Relaxed structures from a DFT study of Al on C's site next to N on C's site in C (Fd-3m)

They can include metastable forms, forms that only their symmetry keeps from distorting, and reference structures, such as a clean host or a free molecule. Many lattices were held, and may come from another functional. Learned potentials proposed many of the starting structures, and made any amorphous part.

A supercell with the defect (1 Al, 214 C and 1 N atoms), relaxed in r2SCAN:
216
Lattice="0 0 10.6793 0 -10.6793 0 10.6793 0 0" pbc="T T T"
C 0.444 -10.235 0.445
C 4.007 -10.235 0.444
C 7.564 -10.233 0.444
C 2.224 -8.462 0.444
C 5.796 -8.466 0.445
C 9.329 -8.47 0.442
C 0.408 -6.711 0.422
C 7.565 -6.676 0.444
Al 2.224 -4.893 0.443
C 5.792 -4.894 0.444
C 9.341 -4.895 0.445
C 4.041 -3.077 0.422
C 7.565 -3.113 0.445
C 2.225 -1.331 0.445
C 5.8 -1.319 0.441
C 9.331 -1.322 0.448
C 4.042 -6.712 0.462
C 0.415 -3.085 0.467
C 3.116 -9.349 1.336
C 6.679 -9.349 1.335
C 10.232 -9.346 1.334
C 1.336 -7.57 1.326
C 4.919 -7.589 1.338
C 8.451 -7.568 1.335
C 6.679 -5.786 1.336
C 10.226 -5.784 1.334
C 4.9 -4.006 1.326
C 8.452 -4.003 1.336
C 3.114 -2.217 1.334
C 6.676 -2.222 1.334
C 10.208 -2.199 1.334
C 1.333 -0.442 1.336
C 4.898 -0.442 1.335
C 8.448 -0.438 1.334
N 3.241 -5.911 1.461
C 1.21 -3.88 1.473
C 2.225 -10.235 2.226
C 5.787 -10.235 2.226
C 9.343 -10.232 2.227
C 0.447 -8.455 2.227
C 4.01 -8.467 2.229
C 7.566 -8.456 2.226
C 5.797 -6.679 2.229
C 9.342 -6.674 2.224
C 7.565 -4.894 2.226
C 5.785 -3.116 2.227
C 9.334 -3.109 2.231
C 0.44 -1.324 2.231
C 4.005 -1.333 2.224
C 7.563 -1.333 2.227
C 2.242 -6.711 2.262
C 0.408 -4.872 2.261
C 4.042 -4.912 2.262
C 2.202 -3.078 2.26
C 1.334 -9.347 3.117
C 4.898 -9.349 3.118
C 8.455 -9.344 3.115
C 3.118 -7.589 3.139
C 6.679 -7.568 3.118
C 10.235 -7.563 3.114
C 1.336 -5.775 3.12
C 4.919 -5.788 3.139
C 8.451 -5.785 3.118
C 3.105 -4.006 3.12
C 6.677 -4.004 3.117
C 10.204 -4.006 3.145
C 1.336 -2.195 3.145
C 4.893 -2.225 3.114
C 8.45 -2.222 3.118
C 3.115 -0.442 3.118
C 6.674 -0.445 3.115
C 10.231 -0.44 3.118
C 0.443 -10.233 4.007
C 4.006 -10.235 4.006
C 7.565 -10.234 4.005
C 2.225 -8.466 4.016
C 5.787 -8.456 4.006
C 9.345 -8.454 4.004
C 0.446 -6.677 4.005
C 4.01 -6.679 4.017
C 7.565 -6.676 4.006
C 2.224 -4.894 4.012
C 5.796 -4.895 4.016
C 9.329 -4.891 4.02
C 0.438 -3.108 4.017
C 4.007 -3.116 4.005
C 7.563 -3.113 4.007
C 2.222 -1.319 4.02
C 5.785 -1.335 4.004
C 9.343 -1.333 4.006
C 3.115 -9.348 4.899
C 6.675 -9.345 4.895
C 10.233 -9.344 4.894
C 1.334 -7.567 4.897
C 4.898 -7.568 4.899
C 8.455 -7.565 4.894
C 3.116 -5.786 4.9
C 6.679 -5.785 4.899
C 10.232 -5.783 4.896
C 1.332 -4.001 4.899
C 4.897 -4.004 4.897
C 8.447 -4.005 4.902
C 3.114 -2.222 4.896
C 6.674 -2.223 4.894
C 10.231 -2.221 4.9
C 1.335 -0.438 4.902
C 4.895 -0.445 4.894
C 8.454 -0.444 4.895
C 2.224 -10.233 5.783
C 5.786 -10.234 5.784
C 9.344 -10.235 5.784
C 0.443 -8.457 5.783
C 4.006 -8.456 5.785
C 7.565 -8.455 5.784
C 2.224 -6.676 5.785
C 5.786 -6.676 5.785
C 9.343 -6.677 5.782
C 0.443 -4.895 5.785
C 4.007 -4.894 5.785
C 7.563 -4.894 5.783
C 2.225 -3.113 5.785
C 5.787 -3.113 5.783
C 9.342 -3.113 5.787
C 0.443 -1.332 5.787
C 4.007 -1.333 5.782
C 7.565 -1.334 5.784
C 1.335 -9.351 6.667
C 4.895 -9.344 6.675
C 8.454 -9.345 6.674
C 3.115 -7.568 6.672
C 6.674 -7.565 6.675
C 10.231 -7.568 6.67
C 1.333 -5.786 6.672
C 4.898 -5.785 6.672
C 8.448 -5.784 6.668
C 3.116 -4.003 6.672
C 6.682 -4.005 6.667
C 10.231 -4.004 6.673
C 1.335 -2.222 6.673
C 4.898 -2.221 6.67
C 8.455 -2.224 6.675
C 3.114 -0.438 6.668
C 6.675 -0.444 6.674
C 10.233 -0.446 6.675
C 2.222 -8.47 7.549
C 5.8 -4.891 7.549
C 0.443 -10.237 7.562
C 4.007 -10.232 7.562
C 7.565 -10.235 7.563
C 5.785 -8.454 7.564
C 9.343 -8.457 7.562
C 0.44 -6.681 7.553
C 4.005 -6.674 7.562
C 7.562 -6.677 7.562
C 2.225 -4.895 7.561
C 9.331 -4.898 7.551
C 0.446 -3.116 7.564
C 4.011 -3.109 7.553
C 7.567 -3.113 7.562
C 2.228 -1.321 7.551
C 5.787 -1.333 7.562
C 9.345 -1.336 7.565
C 1.336 -7.595 8.424
C 3.114 -5.784 8.446
C 10.208 -5.783 8.428
C 1.337 -4.007 8.45
C 4.926 -4.006 8.424
C 3.114 -2.198 8.428
C 10.231 -9.35 8.451
C 3.114 -9.346 8.452
C 6.674 -9.344 8.453
C 4.893 -7.563 8.455
C 8.449 -7.568 8.451
C 6.676 -5.783 8.452
C 8.453 -4.004 8.451
C 6.68 -2.221 8.451
C 10.236 -2.226 8.456
C 1.335 -0.443 8.451
C 4.898 -0.44 8.451
C 8.455 -0.446 8.453
C 2.225 -10.235 9.342
C 5.787 -10.233 9.342
C 9.342 -10.237 9.342
C 0.438 -8.467 9.337
C 4.007 -8.455 9.345
C 7.563 -8.457 9.342
C 2.202 -6.711 9.307
C 5.785 -6.677 9.345
C 9.334 -6.681 9.339
C 0.415 -4.917 9.314
C 4.041 -4.872 9.307
C 7.565 -4.895 9.342
C 2.247 -3.085 9.314
C 5.797 -3.108 9.337
C 9.344 -3.116 9.345
C 0.446 -1.335 9.345
C 4.011 -1.324 9.339
C 7.567 -1.333 9.342
C 1.211 -5.923 10.11
C 3.253 -3.88 10.11
C 8.447 -9.351 10.234
C 1.332 -9.349 10.231
C 4.897 -9.347 10.234
C 3.106 -7.57 10.236
C 6.677 -7.567 10.234
C 10.204 -7.595 10.236
C 4.9 -5.775 10.235
C 8.452 -5.786 10.232
C 6.679 -4.001 10.231
C 10.23 -4.007 10.237
C 1.337 -2.22 10.236
C 4.926 -2.194 10.236
C 8.453 -2.222 10.234
C 3.117 -0.442 10.232
C 6.682 -0.438 10.234
C 10.231 -0.443 10.234

A supercell with the defect (215 C and 1 N atoms, charge +1), relaxed in r2SCAN:
216
Lattice="0 0 10.6793 0 -10.6793 0 10.6793 0 0" pbc="T T T"
C 0.445 -10.235 0.445
C 4.005 -10.235 0.444
C 7.564 -10.234 0.444
C 2.225 -8.457 0.445
C 5.784 -8.454 0.442
C 9.345 -8.455 0.445
C 0.443 -6.675 0.445
C 4.014 -6.684 0.435
C 7.565 -6.675 0.444
C 2.216 -4.886 0.436
C 5.787 -4.895 0.445
C 9.344 -4.895 0.444
C 0.446 -3.116 0.442
C 4.005 -3.113 0.445
C 7.565 -3.115 0.445
C 2.225 -1.334 0.444
C 5.785 -1.335 0.445
C 9.345 -1.336 0.444
C 3.115 -9.346 1.335
C 6.674 -9.343 1.336
C 10.235 -9.343 1.334
C 1.336 -7.563 1.328
C 4.894 -7.563 1.341
C 8.455 -7.565 1.335
N 3.115 -5.785 1.334
C 6.677 -5.785 1.335
C 10.233 -5.785 1.335
C 1.336 -4.006 1.341
C 4.893 -4.006 1.328
C 8.455 -4.004 1.335
C 3.115 -2.223 1.335
C 6.674 -2.226 1.334
C 10.235 -2.226 1.336
C 1.335 -0.445 1.335
C 4.895 -0.445 1.335
C 8.455 -0.445 1.335
C 2.225 -10.235 2.225
C 5.785 -10.235 2.224
C 9.345 -10.234 2.225
C 0.446 -8.454 2.227
C 4.005 -8.457 2.224
C 7.565 -8.455 2.224
C 2.216 -6.684 2.234
C 5.787 -6.675 2.224
C 9.344 -6.675 2.225
C 0.443 -4.895 2.224
C 4.014 -4.886 2.234
C 7.565 -4.895 2.225
C 2.225 -3.112 2.224
C 5.784 -3.116 2.227
C 9.344 -3.115 2.224
C 0.445 -1.335 2.224
C 4.005 -1.334 2.225
C 7.564 -1.336 2.225
C 1.335 -9.345 3.114
C 4.896 -9.345 3.116
C 8.455 -9.345 3.115
C 3.121 -7.563 3.113
C 6.675 -7.566 3.116
C 10.234 -7.564 3.114
C 1.336 -5.778 3.114
C 4.893 -5.791 3.113
C 8.455 -5.785 3.115
C 3.108 -4.006 3.113
C 6.675 -4.005 3.114
C 10.233 -4.004 3.116
C 1.334 -2.224 3.116
C 4.895 -2.225 3.114
C 8.454 -2.225 3.115
C 3.115 -0.445 3.115
C 6.675 -0.445 3.115
C 10.234 -0.445 3.115
C 0.445 -10.235 4.005
C 4.005 -10.235 4.004
C 7.565 -10.235 4.005
C 2.222 -8.454 4.004
C 5.786 -8.455 4.005
C 9.345 -8.455 4.005
C 0.446 -6.677 4.004
C 4.005 -6.675 4.007
C 7.565 -6.675 4.004
C 2.225 -4.895 4.007
C 5.784 -4.892 4.004
C 9.344 -4.895 4.004
C 0.445 -3.114 4.005
C 4.008 -3.116 4.004
C 7.565 -3.115 4.005
C 2.225 -1.335 4.004
C 5.785 -1.335 4.005
C 9.344 -1.335 4.005
C 3.116 -9.343 4.893
C 6.675 -9.345 4.895
C 10.234 -9.345 4.895
C 1.335 -7.564 4.895
C 4.896 -7.566 4.895
C 8.455 -7.565 4.895
C 3.115 -5.785 4.896
C 6.674 -5.786 4.893
C 10.235 -5.784 4.893
C 1.334 -4.004 4.895
C 4.895 -4.005 4.895
C 8.454 -4.005 4.895
C 3.114 -2.226 4.893
C 6.675 -2.225 4.895
C 10.234 -2.224 4.895
C 1.335 -0.445 4.895
C 4.895 -0.445 4.894
C 8.454 -0.445 4.895
C 2.225 -10.234 5.784
C 5.785 -10.235 5.784
C 9.345 -10.235 5.784
C 0.445 -8.455 5.784
C 4.005 -8.455 5.784
C 7.565 -8.455 5.784
C 2.225 -6.675 5.785
C 5.785 -6.675 5.784
C 9.345 -6.675 5.784
C 0.445 -4.895 5.784
C 4.005 -4.895 5.785
C 7.564 -4.894 5.784
C 2.225 -3.115 5.784
C 5.785 -3.115 5.784
C 9.344 -3.115 5.784
C 0.445 -1.335 5.784
C 4.005 -1.336 5.784
C 7.565 -1.335 5.784
C 1.335 -9.345 6.674
C 4.895 -9.345 6.674
C 8.455 -9.345 6.674
C 3.115 -7.565 6.674
C 6.675 -7.565 6.674
C 10.234 -7.565 6.674
C 1.335 -5.785 6.674
C 4.895 -5.785 6.674
C 8.455 -5.785 6.674
C 3.115 -4.004 6.674
C 6.675 -4.005 6.674
C 10.234 -4.005 6.674
C 1.335 -2.225 6.674
C 4.895 -2.225 6.674
C 8.455 -2.225 6.674
C 3.115 -0.445 6.674
C 6.675 -0.445 6.674
C 10.234 -0.445 6.674
C 0.445 -10.235 7.564
C 4.005 -10.234 7.564
C 7.565 -10.235 7.564
C 2.225 -8.455 7.564
C 5.785 -8.455 7.564
C 9.345 -8.455 7.564
C 0.445 -6.675 7.564
C 4.005 -6.675 7.563
C 7.564 -6.675 7.564
C 2.225 -4.895 7.563
C 5.785 -4.895 7.564
C 9.345 -4.894 7.565
C 0.445 -3.115 7.564
C 4.005 -3.115 7.564
C 7.565 -3.115 7.564
C 2.225 -1.336 7.565
C 5.785 -1.335 7.564
C 9.345 -1.335 7.564
C 3.114 -9.343 8.455
C 6.675 -9.345 8.454
C 10.234 -9.345 8.454
C 1.334 -7.566 8.453
C 4.895 -7.564 8.454
C 8.455 -7.565 8.454
C 3.115 -5.785 8.452
C 6.674 -5.784 8.455
C 10.235 -5.786 8.455
C 1.335 -4.005 8.454
C 4.896 -4.004 8.453
C 8.455 -4.005 8.454
C 3.116 -2.226 8.455
C 6.675 -2.224 8.454
C 10.234 -2.225 8.454
C 1.335 -0.445 8.454
C 4.895 -0.445 8.454
C 8.455 -0.445 8.454
C 2.225 -10.235 9.344
C 5.785 -10.235 9.344
C 9.345 -10.235 9.344
C 0.445 -8.455 9.343
C 4.008 -8.454 9.345
C 7.565 -8.455 9.344
C 2.225 -6.675 9.342
C 5.784 -6.678 9.345
C 9.345 -6.675 9.344
C 0.446 -4.892 9.345
C 4.005 -4.895 9.342
C 7.565 -4.895 9.344
C 2.222 -3.116 9.345
C 5.786 -3.114 9.343
C 9.345 -3.115 9.344
C 0.445 -1.335 9.344
C 4.005 -1.335 9.344
C 7.565 -1.335 9.344
C 1.334 -9.345 10.233
C 4.895 -9.345 10.234
C 8.455 -9.345 10.234
C 3.108 -7.563 10.235
C 6.675 -7.564 10.234
C 10.234 -7.566 10.233
C 1.336 -5.791 10.235
C 4.894 -5.778 10.235
C 8.455 -5.785 10.234
C 3.121 -4.006 10.235
C 6.675 -4.004 10.233
C 10.234 -4.005 10.234
C 1.335 -2.225 10.234
C 4.896 -2.224 10.233
C 8.455 -2.225 10.234
C 3.115 -0.445 10.234
C 6.675 -0.445 10.234
C 10.234 -0.445 10.234
